Relaxed structures: Pm-3m KMgF3(110) on Pnma LaFeO3(100)

2 cells of KMgF3(110) on 1 of LaFeO3(100), with [1-10] along [001]; the film is strained by −0.9% and −1.0% in the plane and +0.8% along its normal. The learned potential PET-MAD placed the film on the substrate, for up to three pairs of terminations. DFT then relaxed up to 6 Å on each side of the interface, with the rest of the substrate held and the rest of the film rigid, and the same atoms of each slab alone.

The interface (42 F, 14 Fe, 14 K, 14 La, 14 Mg and 42 O atoms), relaxed in r2SCAN+rVV10:
140
Lattice="5.5332 0 0 0 7.8196 0 0 0 51.84" pbc="T T F"
O 3.807 0.089 6.704
O 3.803 3.819 6.704
La 2.934 5.866 7.534
O 0.402 1.957 7.574
Fe 5.383 0.086 7.749
Fe 5.381 3.827 7.748
O 5.338 5.861 7.741
La 2.817 1.957 7.757
O 1.54 4.141 8.774
O 1.538 7.588 8.771
O 4.352 0.262 9.343
O 4.351 3.643 9.341
La 0.08 5.864 10.224
Fe 2.748 0.021 10.404
O 2.384 1.955 10.367
Fe 2.749 3.89 10.405
O 3.104 5.865 10.392
La 5.513 1.955 10.608
O 1.223 4.206 11.628
O 1.223 7.522 11.628
O 3.972 0.311 11.968
O 3.972 3.599 11.968
La 2.731 5.865 13.006
O 0.413 1.955 13.094
Fe 0 0 13.172
Fe 0 3.91 13.172
O 5.12 5.865 13.25
La 2.802 1.955 13.338
O 1.561 4.221 14.375
O 1.561 7.508 14.375
O 4.328 0.311 14.74
O 4.328 3.599 14.74
La 0.035 5.865 15.778
Fe 2.767 0 15.944
O 2.353 1.955 15.866
Fe 2.767 3.91 15.944
O 3.18 5.865 16.022
La 5.498 1.955 16.11
O 1.206 4.221 17.147
O 1.206 7.508 17.147
O 3.972 0.311 17.512
O 3.972 3.599 17.512
La 2.731 5.865 18.55
O 0.413 1.955 18.638
Fe 0 0 18.716
Fe 0 3.91 18.716
O 5.12 5.865 18.793
La 2.802 1.955 18.881
O 1.561 4.221 19.919
O 1.561 7.508 19.919
O 4.322 0.31 20.27
O 4.322 3.6 20.27
La 0.029 5.865 21.316
O 2.369 1.955 21.441
Fe 2.786 3.921 21.472
O 3.175 5.865 21.546
Fe 2.786 7.809 21.472
La 5.488 1.955 21.631
O 1.218 4.207 22.642
O 1.218 7.523 22.642
O 3.966 0.286 23.051
O 3.967 3.625 23.051
O 0.315 1.955 24.087
La 2.748 5.865 24.108
Fe 0.087 3.96 24.192
O 5.14 5.865 24.191
Fe 0.087 7.77 24.192
La 2.717 1.955 24.297
O 1.617 4.059 25.37
O 1.618 7.672 25.37
F 4.226 0.201 25.757
F 4.226 3.71 25.756
F 2.67 1.955 26.98
Mg 2.729 3.931 27.031
K 0.039 5.865 26.977
F 2.933 5.865 26.993
Mg 2.729 7.799 27.031
K 0.028 1.956 27.066
F 1.339 3.948 28.416
F 1.339 7.782 28.415
F 4.085 0.04 28.476
F 4.086 3.87 28.475
F 0.001 1.955 29.844
Mg 5.496 3.913 29.841
K 2.743 5.865 29.847
F 5.487 5.865 29.84
Mg 5.496 7.817 29.841
K 2.737 1.955 29.851
F 1.356 3.917 31.246
F 1.357 7.813 31.246
F 4.124 0.005 31.264
F 4.124 3.905 31.264
Mg 2.733 0 32.665
F 2.733 1.955 32.665
K 5.5 1.955 32.665
Mg 2.733 3.91 32.665
F 2.733 5.865 32.665
K 5.5 5.865 32.665
F 1.35 0 34.073
F 4.116 0 34.073
F 1.35 3.91 34.073
F 4.116 3.91 34.073
Mg 5.5 0 35.48
K 2.733 1.955 35.48
F 5.5 1.955 35.48
Mg 5.5 3.91 35.48
K 2.733 5.865 35.48
F 5.5 5.865 35.48
F 1.35 0 36.888
F 4.116 0 36.888
F 1.35 3.91 36.888
F 4.116 3.91 36.888
Mg 2.733 0 38.295
F 2.733 1.955 38.295
K 5.5 1.955 38.295
Mg 2.733 3.91 38.295
F 2.733 5.865 38.295
K 5.5 5.865 38.295
F 1.35 0 39.703
F 4.116 0 39.703
F 1.35 3.91 39.703
F 4.116 3.91 39.703
Mg 5.492 0 41.129
K 2.7 1.952 41.088
F 5.507 1.955 41.117
Mg 5.492 3.91 41.129
K 2.7 5.861 41.088
F 5.507 5.865 41.117
F 4.018 0 42.413
F 4.018 3.91 42.413
F 1.233 0.001 42.662
F 1.233 3.911 42.662
Mg 2.784 0.002 43.871
Mg 2.784 3.911 43.871
F 2.493 1.956 43.997
F 2.493 5.866 43.997
K 5.372 1.959 44.143
K 5.372 5.869 44.143
F 4.127 0.003 45.165
F 4.127 3.913 45.165

The strained slab of Pm-3m KMgF3(110) alone (42 F, 14 K and 14 Mg atoms), relaxed in r2SCAN+rVV10:
70
Lattice="5.5332 0 0 0 7.8196 0 0 0 33.6" pbc="T T F"
F 4.146 0.002 7.134
F 4.146 3.909 7.134
K 5.372 1.956 8.142
K 5.373 5.866 8.13
F 2.5 1.955 8.286
F 2.502 5.865 8.282
Mg 2.782 0 8.401
Mg 2.782 3.91 8.401
F 1.221 3.912 9.601
F 1.221 7.818 9.601
F 3.995 -0.001 9.881
F 3.995 3.91 9.881
Mg 5.486 -0.001 11.143
Mg 5.486 3.91 11.143
K 2.7 1.954 11.183
F 5.499 1.954 11.152
K 2.699 5.864 11.183
F 5.498 5.864 11.155
F 1.369 0 12.533
F 1.369 3.909 12.533
F 4.138 0 12.604
F 4.138 3.909 12.604
F 2.728 1.954 13.982
K 5.494 1.954 13.982
Mg 2.728 3.909 13.982
F 2.728 5.864 13.982
K 5.494 5.864 13.982
Mg 2.728 7.818 13.982
F 1.344 3.909 15.389
F 4.111 3.909 15.389
F 1.344 7.818 15.389
F 4.111 7.818 15.389
K 2.728 1.954 16.797
F 5.494 1.954 16.797
Mg 5.494 3.909 16.797
K 2.728 5.864 16.797
F 5.494 5.864 16.797
Mg 5.494 7.818 16.797
F 1.344 3.909 18.204
F 4.111 3.909 18.204
F 1.344 7.818 18.204
F 4.111 7.818 18.204
F 2.728 1.954 19.612
K 5.494 1.954 19.612
Mg 2.728 3.909 19.612
F 2.728 5.864 19.612
K 5.494 5.864 19.612
Mg 2.728 7.818 19.612
F 1.344 3.909 21.019
F 4.111 3.909 21.019
F 1.344 7.818 21.019
F 4.111 7.818 21.019
Mg 5.487 -0.001 22.446
K 2.695 1.95 22.405
F 5.502 1.954 22.434
Mg 5.487 3.909 22.446
K 2.695 5.86 22.405
F 5.502 5.864 22.434
F 4.013 3.909 23.73
F 4.013 7.819 23.73
F 1.228 0 23.978
F 1.228 3.91 23.978
Mg 2.779 0 25.187
Mg 2.779 3.91 25.187
F 2.488 1.955 25.314
F 2.488 5.865 25.314
K 5.366 1.958 25.459
K 5.366 5.868 25.459
F 4.122 0.002 26.482
F 4.122 3.911 26.482

The interface (42 F, 14 Fe, 14 K, 14 La, 14 Mg and 42 O atoms), relaxed in r2SCAN+rVV10:
140
Lattice="5.5332 0 0 0 7.8196 0 0 0 51.84" pbc="T T F"
O 3.826 0.021 6.723
O 2.05 3.878 6.666
Fe 0.411 3.865 7.614
O 5.289 5.624 7.613
Fe 5.365 0.057 7.734
O 0.181 1.993 7.658
La 2.92 5.769 7.692
La 2.816 1.887 7.776
O 1.488 7.561 8.61
O 4.061 3.632 9.125
O 1.283 4.092 9.255
O 4.355 0.176 9.369
La 0.024 5.834 10.307
O 2.352 1.876 10.382
O 3.069 5.876 10.438
Fe 2.776 0.005 10.505
La 5.479 2.037 10.526
Fe 2.728 3.854 10.479
O 1.2 7.496 11.631
O 1.254 4.212 11.774
O 3.972 0.311 12.004
O 3.972 3.599 12.004
La 2.731 5.865 13.042
O 0.413 1.955 13.13
Fe 0 0 13.207
Fe 0 3.91 13.207
O 5.12 5.865 13.285
La 2.802 1.955 13.373
O 1.561 4.221 14.411
O 1.561 7.508 14.411
O 4.328 0.311 14.776
O 4.328 3.599 14.776
La 0.035 5.865 15.814
O 2.353 1.955 15.902
Fe 2.767 0 15.979
Fe 2.767 3.91 15.979
La 5.498 1.955 16.145
O 3.18 5.865 16.057
O 1.206 4.221 17.183
O 1.206 7.508 17.183
O 3.972 0.311 17.548
O 3.972 3.599 17.548
La 2.731 5.865 18.585
O 0.413 1.955 18.673
Fe 0 0 18.751
Fe 0 3.91 18.751
O 5.12 5.865 18.829
La 2.802 1.955 18.917
O 1.561 4.221 19.955
O 1.561 7.508 19.955
O 4.305 3.594 20.241
O 4.33 0.301 20.315
La 0.051 5.832 21.405
O 2.378 1.968 21.461
Fe 2.792 3.94 21.484
Fe 2.787 7.815 21.501
La 5.514 1.936 21.618
O 3.19 5.881 21.599
O 1.198 7.572 22.64
O 4.146 3.59 22.838
O 1.413 4.206 22.908
O 3.944 0.315 23.115
O 5.19 5.903 24.125
O 0.341 1.989 24.165
Fe 5.392 3.943 24.235
La 2.789 5.912 24.175
Fe 0.108 7.816 24.219
La 2.743 2.023 24.27
O 1.645 7.681 25.374
O 3.941 3.821 25.478
F 1.345 4.118 25.716
F 4.246 0.175 25.807
F 2.624 1.989 26.993
K 5.522 5.926 27.042
Mg 2.712 0.026 27.059
K 5.509 2.04 27.058
Mg 2.795 3.954 27.079
F 2.856 5.902 27.058
F 1.319 0.02 28.437
F 4.071 0.085 28.514
F 4.15 3.908 28.482
F 1.397 3.972 28.485
Mg 5.5 0.044 29.872
F 0.005 1.998 29.886
K 2.745 1.995 29.886
Mg 5.528 3.953 29.881
K 2.75 5.91 29.881
F 5.499 5.908 29.869
F 1.37 0.035 31.277
F 4.138 0.045 31.301
F 4.136 3.95 31.29
F 1.369 3.96 31.294
Mg 2.749 0.042 32.701
F 2.749 1.997 32.701
K 5.516 1.997 32.701
Mg 2.749 3.952 32.701
F 2.749 5.907 32.701
K 5.516 5.907 32.701
F 1.366 0.042 34.109
F 4.133 0.042 34.109
F 1.366 3.952 34.109
F 4.133 3.952 34.109
Mg 5.516 0.042 35.516
K 2.749 1.997 35.516
F 5.516 1.997 35.516
Mg 5.516 3.952 35.516
K 2.749 5.907 35.516
F 5.516 5.907 35.516
F 1.366 0.042 36.923
F 4.133 0.042 36.923
F 1.366 3.952 36.923
F 4.133 3.952 36.923
Mg 2.749 0.042 38.331
F 2.749 1.997 38.331
K 5.516 1.997 38.331
Mg 2.749 3.952 38.331
F 2.749 5.907 38.331
K 5.516 5.907 38.331
F 1.366 0.042 39.738
F 4.133 0.042 39.738
F 1.366 3.952 39.738
F 4.133 3.952 39.738
K 2.716 1.994 41.124
K 2.716 5.904 41.124
Mg 5.509 0.043 41.165
F 5.524 1.997 41.153
Mg 5.509 3.953 41.165
F 5.524 5.907 41.153
F 4.035 0.042 42.449
F 4.035 3.952 42.449
F 1.249 0.043 42.697
F 1.249 3.953 42.697
Mg 2.8 0.044 43.907
Mg 2.8 3.954 43.907
F 2.509 1.999 44.033
F 2.509 5.909 44.033
K 5.388 2.002 44.179
K 5.388 5.911 44.179
F 4.143 0.045 45.201
F 4.143 3.955 45.201
